Relaxed structures: Fm-3m Cu(110) on Fm-3m Co(110)

1 cell of Cu(110) on 1 of Co(110), with [1-10] along [1-10]; the film is strained by −1.9% and −1.9% in the plane and +1.9% along its normal. The learned potential PET-MAD placed the film on the substrate, for up to three pairs of terminations. DFT then relaxed up to 6 Å on each side of the interface, with the rest of the substrate held and the rest of the film rigid, and the same atoms of each slab alone.

The interface (Co10Cu10), relaxed in r2SCAN+rVV10:
20
Lattice="2.4765 0 0 0 3.5023 0 0 0 38.4" pbc="T T F"
Co 1.238 1.751 7.351
Co 0 0 8.589
Co 1.238 1.751 9.828
Co 0 0 11.066
Co 1.238 1.751 12.304
Co 0 0 13.536
Co 1.239 1.751 14.779
Co 0.001 0 16.001
Co 1.239 1.751 17.237
Co 0.001 0 18.423
Cu 1.239 1.751 19.738
Cu 0.001 0 20.987
Cu 1.238 1.751 22.274
Cu 2.474 0 23.544
Cu 1.235 1.752 24.817
Cu 2.474 0.001 26.101
Cu 1.236 1.752 27.36
Cu 0.001 0.001 28.62
Cu 1.239 1.75 29.924
Cu 0 3.501 31.099

The slab of Fm-3m Co(110) alone (Co10), relaxed in r2SCAN+rVV10:
10
Lattice="2.4765 0 0 0 3.5023 0 0 0 25.6" pbc="T T F"
Co 1.238 1.751 7.228
Co 0 0 8.466
Co 1.238 1.751 9.704
Co 0 0 10.943
Co 1.238 1.751 12.181
Co 0 0 13.423
Co 1.238 1.751 14.671
Co 0 0 15.897
Co 1.238 1.751 17.168
Co 2.476 0 18.234

The strained slab of Fm-3m Cu(110) alone (Cu10), relaxed in r2SCAN+rVV10:
10
Lattice="2.4765 0 0 0 3.5023 0 0 0 25.6" pbc="T T F"
Cu 1.237 1.752 7.11
Cu 2.475 0.001 8.278
Cu 1.236 1.752 9.604
Cu 2.474 0.001 10.869
Cu 1.235 1.752 12.151
Cu 2.473 0.002 13.434
Cu 1.235 1.753 14.693
Cu 0.001 0.002 15.953
Cu 1.238 1.751 17.258
Cu 2.476 0 18.432
